Relaxed surfaces of Sc4TeS2 (Cmcm)

Miller indices refer to the conventional cell with roughly a = 3.7 Å, b = 12.2 Å, c = 12.5 Å. A slab's termination, or an adsorbate's site, needn't be the most stable one. Unless it was free, the lattice is the bulk crystal's, which may come from another functional.

A (130) slab with Sc4Te beyond the crystal's formula (S30Sc64Te16), relaxed in r2SCAN:
110
Lattice="12.4657 0 0 0 16.602 0 0 0 24.8841" pbc="T T F"
Te 8.998 8.674 7.141
Te 9.637 0.368 7.195
Sc 9.431 5.85 7.712
Sc 9.283 14.121 7.74
Sc 7.825 2.792 7.946
S 6.978 5.22 7.863
S 11.896 5.265 7.858
S 6.814 13.528 7.862
S 11.736 13.486 7.855
Sc 11.019 2.846 8.018
Sc 10.958 11.002 8.001
Sc 7.667 11.105 8.012
S 5.527 1.808 8.31
S 0.808 1.79 8.428
S 5.383 10.086 8.445
Sc 6.392 7.695 8.47
Sc 12.254 15.988 8.478
Sc 0.109 7.674 8.575
Sc 6.075 15.904 8.573
Te 3.129 6.725 8.797
Te 3.107 15.023 8.834
Sc 4.722 12.501 8.947
Sc 1.484 4.227 8.96
Sc 4.883 4.221 8.959
Sc 1.348 12.501 9.018
Sc 3.188 1.418 9.18
Sc 2.955 9.74 9.184
Sc 9.486 8.157 10.044
Sc 9.237 16.403 10.108
Te 9.335 2.707 10.347
Te 9.312 11.032 10.343
Sc 7.753 5.238 10.413
Sc 11.117 5.22 10.413
Sc 7.562 13.521 10.43
Sc 10.96 13.519 10.418
Sc 6.326 1.889 10.898
S 7.122 7.71 10.855
S 11.784 7.658 10.914
Sc 12.412 10.182 10.868
S 6.89 15.972 10.91
S 11.594 15.999 10.884
Sc 0.084 1.822 11.029
Sc 6.158 10.124 11.032
S 0.798 4.307 11.407
S 5.621 4.325 11.396
S 0.616 12.637 11.449
S 5.421 12.602 11.397
Sc 1.561 6.738 11.54
Sc 4.9 6.723 11.523
Sc 1.348 15.034 11.535
Sc 4.66 15.026 11.573
Sc 3.213 3.67 11.695
Sc 3.011 11.938 11.706
Te 2.939 0.801 11.971
Te 3.313 9.081 11.971
Te 9.527 5.421 12.913
Te 9.153 13.743 12.913
Sc 9.252 2.551 13.189
Sc 9.454 10.886 13.178
Sc 7.806 7.798 13.311
Sc 11.117 7.79 13.349
Sc 10.904 16.085 13.344
S 11.85 10.186 13.435
Sc 7.566 16.101 13.361
S 6.845 1.897 13.488
S 11.668 1.914 13.477
S 7.045 10.222 13.487
Sc 12.382 4.399 13.855
Sc 6.307 12.699 13.852
Sc 6.14 4.333 13.986
S 0.872 6.824 14.001
S 5.576 6.852 13.974
Sc 0.054 12.642 14.016
S 5.344 15.114 14.029
S 0.682 15.166 13.97
Sc 1.349 1.001 14.471
Sc 4.713 0.984 14.471
Te 3.13 3.515 14.537
Sc 1.505 9.305 14.466
Sc 4.904 9.303 14.454
Te 3.153 11.792 14.541
Sc 3.228 6.421 14.776
Sc 2.98 14.666 14.84
Sc 9.278 4.804 15.704
Sc 9.511 13.083 15.7
Sc 7.583 2 15.925
Sc 10.982 1.994 15.924
Sc 7.744 10.323 15.937
Sc 11.118 10.323 15.866
Te 9.359 7.801 16.05
Te 9.337 16.099 16.087
Sc 6.391 6.92 16.311
Sc 12.357 15.15 16.309
Sc 0.212 6.836 16.406
S 7.083 12.737 16.439
Sc 6.074 15.128 16.414
S 11.657 4.432 16.456
S 6.939 4.414 16.574
Sc 1.447 3.375 16.866
Sc 4.641 3.429 16.938
Sc 4.799 11.719 16.872
Sc 1.508 11.821 16.883
S 0.57 0.957 17.026
S 5.488 1.001 17.021
S 0.729 9.337 17.029
S 5.651 9.295 17.022
Sc 3.183 8.702 17.144
Sc 3.035 0.371 17.172
Te 2.829 5.853 17.689
Te 3.467 14.15 17.743

A (130) slab with S2Sc2Te beyond the crystal's formula (S16Sc30Te8), relaxed in r2SCAN:
54
Lattice="8.301 0 0 0 12.4657 0 0 0 24.8841" pbc="T T F"
Te 8.032 9.884 7.103
Sc 2.366 9.34 7.801
S 3.163 11.769 7.846
S 2.964 6.912 7.887
Sc 5.618 11.108 7.999
S 6.534 0.856 8.449
S 6.509 5.522 8.454
Sc 0.692 12.39 8.463
Sc 0.678 5.993 8.624
Te 1.634 3.131 8.861
Sc 4.105 1.424 8.969
Sc 4.118 4.868 8.962
Sc 6.942 3.176 9.236
Sc 0.141 9.401 10.122
Te 5.532 9.345 10.196
Sc 2.998 7.646 10.416
Sc 3.083 11.054 10.408
S 0.574 7.033 10.878
S 0.622 11.733 10.868
Sc 6.406 12.355 10.966
Sc 6.572 5.959 11.085
S 3.997 0.726 11.402
S 4.019 5.546 11.375
Sc 1.582 4.8 11.536
Sc 1.582 1.464 11.585
Sc 4.609 3.128 11.803
Te 7.514 3.168 12.028
Te 2.866 9.298 12.856
Sc 5.771 9.338 13.081
Sc 0.498 7.666 13.348
Sc 0.498 11.002 13.299
S 6.362 6.92 13.509
S 6.384 11.74 13.482
Sc 3.808 6.506 13.799
Sc 3.975 0.111 13.918
S 1.458 0.733 14.016
S 1.505 5.433 14.006
Sc 7.297 1.412 14.476
Sc 7.383 4.819 14.468
Te 4.848 3.121 14.688
Sc 1.938 3.065 14.763
Sc 3.438 9.29 15.648
Sc 6.263 7.598 15.922
Sc 6.276 11.041 15.915
Te 0.446 9.335 16.023
Sc 1.402 6.473 16.26
Sc 1.388 0.076 16.421
S 3.871 6.944 16.43
S 3.846 11.61 16.435
Sc 4.762 1.358 16.885
S 7.217 0.697 17.038
S 7.417 5.554 16.997
Sc 8.015 3.126 17.083
Te 2.349 2.582 17.781

A (130) slab with Sc4Te3 beyond the crystal's formula (S30Sc64Te18), relaxed in r2SCAN:
112
Lattice="12.4657 0 0 0 16.602 0 0 0 26.9746" pbc="T T F"
Te 2.679 14.626 7.804
Te 9.654 3.608 8.237
Te 9.714 11.915 8.239
Sc 9.318 0.766 8.807
Sc 9.413 9.079 8.774
S 6.887 0.094 8.922
S 6.97 8.424 8.873
S 11.871 8.495 8.945
S 11.756 0.217 9
Sc 7.822 6.004 8.984
Sc 7.81 14.281 9.02
Sc 11.029 6.072 9.064
Sc 11.074 14.365 9.085
S 5.538 5.005 9.357
Sc 12.279 2.689 9.544
S 0.832 5.056 9.469
Sc 12.373 10.964 9.536
Sc 6.123 2.501 9.595
Sc 6.187 10.764 9.627
S 5.583 13.229 9.56
Sc 4.728 15.648 9.799
Te 3.169 1.667 9.949
Te 3.215 9.929 9.858
Sc 4.9 7.421 10
Sc 1.492 7.469 10.013
Sc 1.406 15.805 10.008
Sc 3.037 12.939 10.072
Sc 3.196 4.641 10.231
Sc 9.277 3.052 11.152
Sc 9.399 11.367 11.156
Te 9.345 5.945 11.384
Sc 7.721 8.443 11.448
Te 9.341 14.265 11.409
Sc 7.65 0.155 11.499
Sc 11.095 8.447 11.492
Sc 10.978 0.169 11.553
S 6.942 2.596 11.931
S 11.629 2.636 11.949
Sc 6.33 5.105 11.944
S 11.744 10.908 11.923
S 7.061 10.903 11.951
Sc 0.029 13.401 11.997
Sc 0.092 5.063 12.074
Sc 6.234 13.356 12.121
S 5.462 15.833 12.329
S 0.785 7.554 12.445
S 5.594 7.538 12.453
S 0.683 15.876 12.465
Sc 1.396 1.68 12.61
Sc 4.718 1.662 12.588
Sc 4.838 9.937 12.603
Sc 1.52 9.989 12.574
Sc 3.082 15.205 12.712
Sc 3.189 6.905 12.753
Te 3.224 12.348 12.935
Te 2.991 4.044 13.023
Te 9.242 0.331 14.039
Te 9.475 8.636 13.952
Sc 9.276 5.775 14.222
Sc 9.383 14.076 14.263
Sc 7.628 2.743 14.372
Sc 10.946 2.691 14.401
Sc 7.748 11.018 14.387
Sc 11.07 10.999 14.365
S 6.872 5.142 14.522
S 11.681 5.125 14.53
S 11.783 13.406 14.51
S 7.003 13.449 14.646
Sc 12.373 7.616 14.9
Sc 6.231 15.926 14.854
S 5.405 1.777 15.023
Sc 6.136 7.575 15.031
S 0.837 10.044 15.026
S 5.524 10.083 15.044
Sc 12.437 15.881 14.978
S 0.721 1.771 15.052
Sc 1.487 12.511 15.422
Sc 1.371 4.233 15.483
Sc 4.745 4.237 15.526
Sc 4.816 12.524 15.475
Te 3.121 6.735 15.591
Te 3.125 15.017 15.565
Sc 3.067 1.313 15.819
Sc 3.189 9.628 15.823
Sc 9.269 8.038 16.743
Sc 9.428 16.343 16.902
Sc 10.974 5.211 16.962
Sc 7.566 5.259 16.975
Te 9.297 11.013 17.026
Sc 11.06 13.477 16.967
Te 9.25 2.751 17.116
Sc 7.738 13.634 17.176
Sc 6.279 1.916 17.348
Sc 0.093 1.716 17.439
Sc 0.186 9.991 17.431
Sc 6.342 10.179 17.38
S 6.882 16.053 17.414
S 11.634 7.624 17.505
S 6.928 7.675 17.617
Sc 1.437 6.608 17.911
Sc 1.392 14.917 17.889
S 0.594 4.184 18.029
Sc 4.644 6.676 17.991
S 0.709 12.463 17.975
Sc 4.656 15.001 17.954
S 5.496 4.255 18.101
S 5.578 12.586 18.053
Sc 3.053 3.601 18.201
Sc 3.148 11.913 18.168
Te 2.752 0.764 18.735
Te 2.812 9.072 18.738
Te 9.787 14.655 19.17

A (130) slab with S4Sc8 beyond the crystal's formula (S32Sc64Te14), relaxed in r2SCAN:
110
Lattice="12.4657 0 0 0 16.602 0 0 0 24.8841" pbc="T T F"
Te 9.349 8.691 7.211
Te 9.349 0.38 7.281
Sc 9.349 5.835 7.741
Sc 9.349 14.115 7.747
S 6.897 5.26 7.88
S 11.802 5.26 7.88
S 6.888 13.566 7.866
S 11.81 13.566 7.866
Sc 7.762 2.851 8.012
Sc 10.937 2.851 8.012
Sc 7.748 11.139 7.992
Sc 10.951 11.139 7.992
S 0.739 1.788 8.361
S 5.494 1.788 8.361
S 0.76 10.144 8.353
S 5.473 10.144 8.353
Sc 6.309 7.699 8.511
Sc 12.389 7.699 8.511
Sc 6.583 16.052 8.475
Sc 12.116 16.052 8.475
Te 3.116 6.734 8.798
Sc 1.419 4.216 8.949
Sc 4.814 4.216 8.949
Sc 1.422 12.567 8.992
Sc 4.81 12.567 8.992
Sc 3.116 1.452 9.11
Sc 3.116 9.743 9.141
Sc 9.349 8.133 10.117
Sc 9.349 16.432 10.202
Te 9.349 2.744 10.38
Sc 7.673 5.236 10.45
Sc 11.025 5.236 10.45
Te 9.349 11.025 10.363
Sc 7.668 13.534 10.433
Sc 11.031 13.534 10.433
S 7.006 7.689 10.892
S 11.693 7.689 10.892
S 7.002 15.993 10.922
S 11.697 15.993 10.922
Sc 6.264 1.871 10.954
Sc 12.434 1.871 10.954
Sc 0.015 10.145 10.959
Sc 6.218 10.145 10.959
S 0.714 4.32 11.393
S 5.519 4.32 11.393
S 0.684 12.603 11.418
S 5.549 12.603 11.418
Sc 1.465 6.737 11.509
Sc 4.768 6.737 11.509
Sc 1.438 14.993 11.561
Sc 4.795 14.993 11.561
Sc 3.116 3.639 11.673
Sc 3.116 12.016 11.67
Te 3.116 0.752 11.882
Te 3.116 9.112 11.946
Te 9.349 13.711 12.938
Te 9.349 5.47 13.002
Sc 9.349 2.583 13.211
Sc 9.349 10.807 13.214
Sc 7.671 7.831 13.323
Sc 11.028 7.831 13.323
Sc 7.698 16.086 13.375
Sc 11.001 16.086 13.375
S 6.946 1.901 13.491
S 11.752 1.901 13.491
S 6.917 10.22 13.466
S 11.782 10.22 13.466
Sc 0.031 4.35 13.93
Sc 6.201 4.35 13.93
Sc 6.248 12.678 13.925
Sc 12.451 12.678 13.925
S 0.769 6.83 13.962
S 5.464 6.83 13.962
S 0.773 15.135 13.992
S 5.46 15.135 13.992
Sc 1.44 0.985 14.434
Sc 4.792 0.985 14.434
Te 3.116 3.478 14.504
Sc 1.435 9.289 14.451
Sc 4.798 9.289 14.451
Te 3.116 11.798 14.521
Sc 3.116 6.392 14.682
Sc 3.116 14.69 14.767
Sc 9.349 13.081 15.743
Sc 9.349 4.77 15.774
Sc 7.652 2.005 15.935
Sc 11.047 2.005 15.935
Sc 7.655 10.256 15.892
Sc 11.043 10.256 15.892
Te 9.349 16.089 16.086
Sc 0.35 6.772 16.409
Sc 5.883 6.772 16.409
Sc 0.077 15.125 16.373
Sc 6.156 15.125 16.373
S 6.972 4.434 16.523
S 11.727 4.434 16.523
S 6.993 12.68 16.531
S 11.706 12.68 16.531
Sc 1.529 3.371 16.872
Sc 4.704 3.371 16.872
Sc 1.515 11.684 16.892
Sc 4.718 11.684 16.892
S 0.664 0.961 17.004
S 5.569 0.961 17.004
S 0.656 9.258 17.018
S 5.577 9.258 17.018
Sc 3.116 0.386 17.144
Sc 3.116 8.709 17.137
Te 3.116 5.841 17.603
Te 3.116 14.132 17.673

A (130) slab with S4Sc4 beyond the crystal's formula (S32Sc60Te14), relaxed in r2SCAN:
106
Lattice="8.301 0 0 0 24.9314 0 0 0 24.8841" pbc="T T F"
Te 7.867 9.07 7.134
Sc 2.419 9.374 7.694
S 3.092 11.82 7.805
S 2.968 6.884 7.855
Sc 5.514 10.932 7.925
Sc 2.212 21.777 7.907
S 2.909 24.203 7.907
Sc 5.389 7.731 7.968
S 3.022 19.4 7.951
S 6.548 13.21 8.313
S 6.398 5.459 8.382
Sc 0.474 6.456 8.401
S 6.464 0.743 8.481
S 6.577 17.936 8.517
Sc 0.612 0.126 8.613
Sc 0.729 12.559 8.569
Sc 0.701 18.595 8.67
Te 1.551 3.033 8.841
Sc 4.056 1.361 8.935
Te 1.673 15.581 8.903
Sc 4.009 4.791 8.96
Sc 4.147 13.852 8.966
Sc 4.175 17.324 8.975
Sc 6.86 3.128 9.184
Sc 6.962 15.538 9.228
Te 5.573 21.957 10.031
Sc 0.145 9.406 10.054
Sc 0.142 21.783 10.232
Te 5.549 9.367 10.313
Sc 3.016 7.669 10.403
Sc 3.069 11.047 10.366
Sc 3.051 23.511 10.437
Sc 3.097 20.143 10.472
S 0.525 7.023 10.809
Sc 6.303 6.395 10.932
S 0.626 11.712 10.893
Sc 6.456 12.427 10.906
S 0.599 24.161 10.903
S 0.677 19.445 10.977
Sc 6.465 0.06 11.059
Sc 6.649 18.374 11.14
S 3.992 0.723 11.357
S 3.906 5.498 11.375
S 4.012 13.154 11.418
S 4.09 18.002 11.388
Sc 1.563 1.461 11.538
Sc 1.471 4.785 11.483
Sc 1.607 13.915 11.559
Sc 1.663 17.231 11.629
Sc 4.685 15.561 11.726
Sc 4.528 3.115 11.906
Te 7.429 3.033 11.974
Te 7.572 15.631 12.033
Te 2.809 9.3 12.852
Te 2.952 21.899 12.91
Sc 5.852 21.816 12.978
Sc 5.695 9.37 13.158
Sc 0.416 7.7 13.256
Sc 0.472 11.017 13.326
Sc 0.517 23.471 13.346
Sc 0.609 20.147 13.401
S 6.291 6.929 13.496
S 6.369 11.777 13.466
S 6.474 19.433 13.509
S 6.388 24.209 13.527
Sc 3.731 6.557 13.744
Sc 3.915 24.871 13.825
S 1.403 5.486 13.907
S 1.48 0.77 13.981
Sc 3.925 12.504 13.978
S 1.453 13.219 13.991
Sc 4.078 18.536 13.952
S 1.555 17.909 14.075
Sc 7.33 1.421 14.447
Sc 7.283 4.788 14.412
Sc 7.312 13.884 14.518
Sc 7.364 17.263 14.481
Te 4.832 15.564 14.571
Sc 1.938 3.148 14.652
Sc 1.934 15.525 14.83
Te 4.807 2.974 14.853
Sc 3.419 9.394 15.656
Sc 3.521 21.804 15.7
Sc 6.205 7.607 15.909
Sc 6.234 11.08 15.918
Sc 6.372 20.141 15.924
Sc 6.325 23.57 15.949
Te 0.407 9.351 15.981
Te 0.528 21.899 16.043
Sc 1.379 6.336 16.214
Sc 1.35 12.372 16.315
Sc 1.468 24.806 16.271
S 3.804 6.995 16.367
S 3.917 24.188 16.403
Sc 1.606 18.475 16.483
S 3.982 19.473 16.502
S 3.832 11.722 16.571
S 7.358 5.531 16.933
Sc 4.991 17.201 16.916
S 7.471 0.728 16.977
Sc 8.168 3.154 16.977
Sc 4.867 13.999 16.959
S 7.413 18.048 17.029
S 7.288 13.112 17.079
Sc 7.962 15.557 17.19
Te 2.514 15.861 17.75

A (130) slab with S2Sc2Te3 beyond the crystal's formula (S32Sc62Te18), relaxed in r2SCAN:
112
Lattice="8.301 0 0 0 24.9314 0 0 0 26.9746" pbc="T T F"
Te 1.647 3.061 7.622
Te 4.712 9.073 8.186
Te 4.74 21.967 8.344
Sc 7.569 9.44 8.697
S 8.069 6.974 8.849
Sc 2.177 7.783 8.929
Sc 2.433 10.997 8.945
Sc 7.571 21.737 8.878
S 0.023 11.78 8.96
S 8.133 24.16 9.004
S 8.255 19.354 9.051
Sc 2.256 23.357 9.092
Sc 2.368 20.211 9.162
Sc 5.616 6.417 9.398
S 3.219 5.595 9.464
S 3.271 13.258 9.527
S 3.389 17.955 9.543
Sc 5.657 24.673 9.544
S 3.273 0.621 9.603
Sc 0.768 4.803 9.695
Sc 5.858 18.649 9.733
Sc 0.803 1.416 9.778
Sc 3.572 3.119 9.88
Te 6.57 3.098 9.878
Sc 0.891 13.925 10.023
Te 6.76 15.775 10.013
Sc 0.98 17.308 10.117
Sc 3.749 15.583 10.263
Sc 5.178 9.425 11.162
Te 2.288 9.407 11.295
Sc 5.293 21.738 11.278
Sc 8.081 7.717 11.418
Sc 8.118 11.077 11.466
Te 2.396 21.851 11.508
Sc 8.24 20.135 11.63
Sc 8.168 23.441 11.598
S 5.619 7.033 11.786
S 5.692 11.783 11.825
Sc 3.105 6.406 11.935
Sc 3.183 12.373 12.047
S 5.695 24.123 11.963
S 5.795 19.436 12.08
Sc 3.205 24.882 12.142
S 0.66 5.516 12.239
Sc 3.365 18.57 12.203
S 0.72 0.748 12.313
S 0.76 13.189 12.417
Sc 6.524 4.796 12.467
S 0.865 17.976 12.542
Sc 6.578 1.465 12.558
Sc 1.277 3.149 12.629
Sc 6.69 13.928 12.649
Te 4.142 3.067 12.807
Sc 1.434 15.556 12.835
Sc 6.751 17.234 12.752
Te 4.317 15.627 13.068
Te 7.906 9.304 13.907
Sc 2.488 9.375 14.139
Sc 5.472 7.698 14.223
Te 8.081 21.865 14.168
Sc 5.533 11.003 14.326
Sc 2.645 21.783 14.345
S 3.057 6.955 14.433
Sc 5.645 23.466 14.417
Sc 5.7 20.136 14.508
S 3.162 11.742 14.557
S 3.262 19.416 14.736
S 3.202 24.183 14.662
Sc 0.718 0.049 14.833
Sc 0.558 6.361 14.772
S 6.428 5.495 14.894
Sc 0.739 12.559 14.928
S 6.529 0.808 15.011
Sc 0.818 18.526 15.039
S 6.531 13.148 15.15
S 6.604 17.898 15.189
Sc 3.983 4.797 15.344
Sc 4.055 1.491 15.377
Te 1.526 3.081 15.467
Sc 4.105 13.854 15.508
Sc 4.143 17.215 15.556
Sc 6.93 3.194 15.696
Te 1.634 15.525 15.679
Sc 7.046 15.506 15.813
Sc 0.173 9.349 16.711
Sc 2.943 7.624 16.858
Te 5.463 9.157 16.962
Sc 3.031 11.006 16.951
Sc 0.351 21.812 17.095
Te 5.654 21.833 17.097
Sc 6.365 6.282 17.242
Sc 3.119 23.516 17.196
Sc 3.154 20.129 17.279
Sc 6.566 0.259 17.43
S 0.533 6.976 17.432
S 0.651 11.673 17.448
S 0.649 24.311 17.372
S 0.703 19.336 17.51
Sc 6.608 18.515 17.577
Sc 1.554 4.72 17.812
Sc 1.666 1.574 17.883
S 3.969 5.578 17.924
S 4.09 0.772 17.971
S 3.9 13.152 18.015
Sc 1.489 13.935 18.03
Sc 1.745 17.149 18.045
Sc 4.652 3.194 18.097
S 4.155 17.958 18.126
Sc 4.655 15.492 18.278
Te 7.483 2.965 18.63
Te 7.511 15.859 18.788
Te 2.275 21.87 19.353

A (130) slab with Te2 beyond the crystal's formula (S16Sc32Te10), relaxed in r2SCAN:
58
Lattice="8.301 0 0 0 12.4657 0 0 0 26.9746" pbc="T T F"
Te 1.713 3.116 7.677
Te 4.727 9.349 8.332
Sc 7.555 9.349 8.825
S 8.153 6.945 8.968
S 8.153 11.753 8.968
Sc 2.26 7.787 9.058
Sc 2.26 10.912 9.058
S 3.312 0.625 9.582
S 3.312 5.608 9.582
Sc 5.706 6.416 9.563
Sc 5.706 12.283 9.563
Sc 0.858 1.434 9.803
Sc 0.858 4.798 9.803
Sc 3.629 3.116 9.937
Te 6.626 3.116 9.95
Sc 5.258 9.349 11.261
Te 2.352 9.349 11.448
Sc 8.161 7.703 11.558
Sc 8.161 10.995 11.558
S 5.702 7.004 11.962
S 5.702 11.695 11.962
Sc 3.214 6.29 12.114
Sc 3.214 12.409 12.114
S 0.746 0.738 12.333
S 0.746 5.495 12.333
Sc 6.616 1.467 12.582
Sc 6.616 4.766 12.582
Sc 1.349 3.116 12.687
Te 4.199 3.116 12.869
Te 8.024 9.349 14.105
Sc 2.573 9.349 14.288
Sc 5.607 7.7 14.392
Sc 5.607 10.999 14.392
S 3.176 6.97 14.642
S 3.176 11.728 14.642
Sc 0.708 0.057 14.861
Sc 0.708 6.176 14.861
S 6.521 0.771 15.013
S 6.521 5.462 15.013
Sc 4.062 1.471 15.417
Sc 4.062 4.762 15.417
Te 1.57 3.116 15.526
Sc 6.965 3.116 15.714
Sc 0.294 9.349 17.038
Te 5.597 9.349 17.025
Sc 3.064 7.667 17.172
Sc 3.064 11.031 17.172
Sc 6.517 0.183 17.412
Sc 6.517 6.05 17.412
S 0.61 6.858 17.393
S 0.61 11.841 17.393
Sc 1.663 1.554 17.917
Sc 1.663 4.679 17.917
S 4.07 0.713 18.007
S 4.07 5.52 18.007
Sc 4.669 3.116 18.15
Te 7.496 3.116 18.643
Te 2.21 9.349 19.298

A (130) slab with S2Te3 beyond the crystal's formula (S32Sc60Te18), relaxed in r2SCAN:
110
Lattice="8.301 0 0 0 24.9314 0 0 0 26.9746" pbc="T T F"
Te 1.732 3.043 7.61
Te 4.932 9.562 8.324
Te 4.76 21.505 8.363
S 7.998 6.962 8.884
Sc 7.648 9.454 8.882
Sc 7.596 21.697 8.891
S 8.113 11.884 8.987
S 8.216 24.114 8.979
S 8.201 19.282 9.076
Sc 2.323 23.265 9.1
Sc 2.304 20.126 9.195
Sc 5.505 6.848 9.351
S 3.372 0.554 9.55
S 3.314 5.638 9.508
Sc 5.656 12.273 9.523
S 3.286 13.206 9.524
Sc 0.905 4.847 9.625
S 3.306 17.88 9.62
Sc 5.838 24.897 9.61
Sc 5.732 18.763 9.675
Sc 0.92 1.354 9.761
Sc 3.655 3.081 9.836
Te 6.686 2.904 9.941
Te 6.7 15.611 9.944
Sc 0.92 13.893 10.059
Sc 0.897 17.217 10.168
Sc 3.753 15.533 10.322
Te 2.239 9.383 11.048
Sc 5.193 9.412 11.284
Sc 5.295 21.763 11.279
Sc 8.051 7.676 11.416
Sc 8.109 11.087 11.498
Te 2.401 21.781 11.539
Sc 8.214 20.114 11.64
Sc 8.197 23.421 11.583
S 5.62 6.995 11.821
Sc 3.1 6.531 11.906
S 5.68 11.761 11.923
Sc 3.204 12.344 12.035
S 5.731 24.126 11.952
S 5.754 19.435 12.063
Sc 3.25 24.883 12.115
S 0.7 5.499 12.167
Sc 3.315 18.609 12.244
S 0.772 0.72 12.322
S 0.799 13.175 12.436
Sc 6.565 4.766 12.508
Sc 6.631 1.431 12.588
Sc 1.313 3.13 12.587
Sc 6.695 13.935 12.626
S 0.861 17.945 12.562
Sc 6.747 17.221 12.693
Te 4.176 3.035 12.791
Sc 1.434 15.527 13.003
Te 4.318 15.661 13.104
Te 7.905 9.271 13.871
Sc 2.488 9.404 13.972
Te 8.047 21.897 14.184
Sc 5.477 7.711 14.282
Sc 5.528 10.997 14.348
S 3.062 6.986 14.412
Sc 2.61 21.801 14.387
Sc 5.593 23.501 14.386
S 3.123 11.757 14.539
Sc 5.658 20.166 14.466
Sc 0.607 6.322 14.73
S 3.15 24.212 14.653
S 3.222 19.433 14.808
Sc 0.672 0.049 14.86
S 6.469 5.497 14.911
Sc 0.719 12.588 14.94
S 6.492 0.806 15.023
S 6.543 13.171 15.052
Sc 0.822 18.4 15.068
S 6.603 17.936 15.154
Sc 4.01 4.818 15.334
Sc 4.026 1.511 15.392
Te 1.522 3.151 15.436
Sc 4.114 13.845 15.477
Sc 4.172 17.255 15.559
Sc 6.928 3.168 15.696
Sc 7.03 15.52 15.69
Te 1.684 15.548 15.927
Sc 0.169 9.398 16.653
Sc 3.025 7.714 16.807
Sc 3.002 11.039 16.916
Te 5.524 9.32 17.031
Te 5.537 22.028 17.034
Sc 0.268 21.851 17.139
Sc 3.002 23.578 17.214
Sc 6.491 6.168 17.3
Sc 3.018 20.085 17.35
Sc 6.385 0.035 17.365
S 0.616 7.051 17.354
S 0.55 24.378 17.425
S 0.636 11.726 17.45
Sc 6.568 12.659 17.452
S 0.608 19.293 17.467
Sc 6.718 18.083 17.623
Sc 1.618 4.805 17.78
Sc 1.599 1.666 17.875
S 4.022 5.649 17.899
S 4.008 0.817 17.995
S 4.11 13.048 17.988
Sc 4.627 3.235 18.084
Sc 4.575 15.478 18.093
S 4.225 17.969 18.091
Te 7.463 3.426 18.611
Te 7.291 15.37 18.651
Te 2.19 21.888 19.365

A (130) slab with S4Sc4 beyond the crystal's formula (S32Sc60Te14), relaxed in r2SCAN:
106
Lattice="12.4657 0 0 0 16.602 0 0 0 24.8841" pbc="T T F"
Te 9.349 8.713 7.234
Sc 9.349 5.912 7.828
Sc 9.349 14.22 7.813
S 6.91 5.315 7.881
S 11.789 5.315 7.881
S 6.893 13.569 7.89
S 11.805 13.569 7.89
Sc 7.736 11.155 7.999
Sc 10.963 11.155 7.999
S 0.769 10.129 8.335
S 5.464 10.129 8.335
S 0.739 1.766 8.477
S 5.494 1.766 8.477
Sc 6.461 7.771 8.46
Sc 12.238 7.771 8.46
Sc 0.162 15.91 8.637
Sc 6.071 15.91 8.637
Te 3.116 6.676 8.842
Sc 1.387 4.17 8.934
Sc 4.845 4.17 8.934
Te 3.116 14.975 8.907
Sc 1.405 12.509 8.974
Sc 4.828 12.509 8.974
Sc 3.116 9.698 9.136
Sc 3.116 1.371 9.249
Te 9.349 2.732 10.002
Sc 9.349 8.148 10.159
Sc 9.349 16.441 10.192
Te 9.349 11.052 10.345
Sc 7.661 5.264 10.39
Sc 11.038 5.264 10.39
Sc 7.65 13.523 10.457
Sc 11.049 13.523 10.457
S 6.983 7.695 10.868
S 11.715 7.695 10.868
Sc 6.26 10.171 10.933
Sc 12.439 10.171 10.933
S 7 15.984 10.922
S 11.698 15.984 10.922
Sc 0.172 1.767 11.07
Sc 6.061 1.767 11.07
S 0.707 4.289 11.347
S 5.526 4.289 11.347
S 0.719 12.613 11.424
S 5.513 12.613 11.424
Sc 1.456 6.708 11.537
Sc 4.777 6.708 11.537
Sc 1.46 15.031 11.592
Sc 4.773 15.031 11.592
Sc 3.116 11.96 11.708
Sc 3.116 3.712 11.918
Te 3.116 9.082 11.943
Te 3.116 0.826 12.036
Te 9.349 5.395 12.848
Te 9.349 13.741 12.941
Sc 9.349 2.51 12.966
Sc 9.349 10.863 13.176
Sc 7.692 7.792 13.292
Sc 11.006 7.792 13.292
Sc 7.689 16.115 13.347
Sc 11.009 16.115 13.347
S 6.94 1.933 13.537
S 11.759 1.933 13.537
S 6.952 10.211 13.46
S 11.746 10.211 13.46
Sc 6.405 4.454 13.814
Sc 12.294 4.454 13.814
S 0.767 6.84 13.962
S 5.466 6.84 13.962
Sc 0.027 12.653 13.951
Sc 6.206 12.653 13.951
S 0.75 15.128 14.016
S 5.482 15.128 14.016
Sc 1.417 9.301 14.427
Sc 4.816 9.301 14.427
Sc 1.428 0.958 14.494
Sc 4.805 0.958 14.494
Te 3.116 11.772 14.539
Sc 3.116 6.383 14.692
Sc 3.116 14.675 14.725
Te 3.116 3.49 14.882
Sc 9.349 4.85 15.635
Sc 9.349 13.125 15.748
Sc 7.638 10.314 15.91
Sc 11.061 10.314 15.91
Sc 7.62 2.052 15.95
Sc 11.078 2.052 15.95
Te 9.349 7.848 15.977
Te 9.349 16.147 16.043
Sc 6.395 6.913 16.247
Sc 12.304 6.913 16.247
S 6.972 4.456 16.407
S 11.727 4.456 16.407
Sc 0.228 15.053 16.424
Sc 6.005 15.053 16.424
S 7.001 12.695 16.549
S 11.697 12.695 16.549
Sc 1.503 11.668 16.885
Sc 4.73 11.668 16.885
S 0.677 0.907 17.003
S 5.556 0.907 17.003
S 0.66 9.254 16.994
S 5.573 9.254 16.994
Sc 3.116 0.309 17.056
Sc 3.116 8.604 17.071
Te 3.116 14.111 17.65
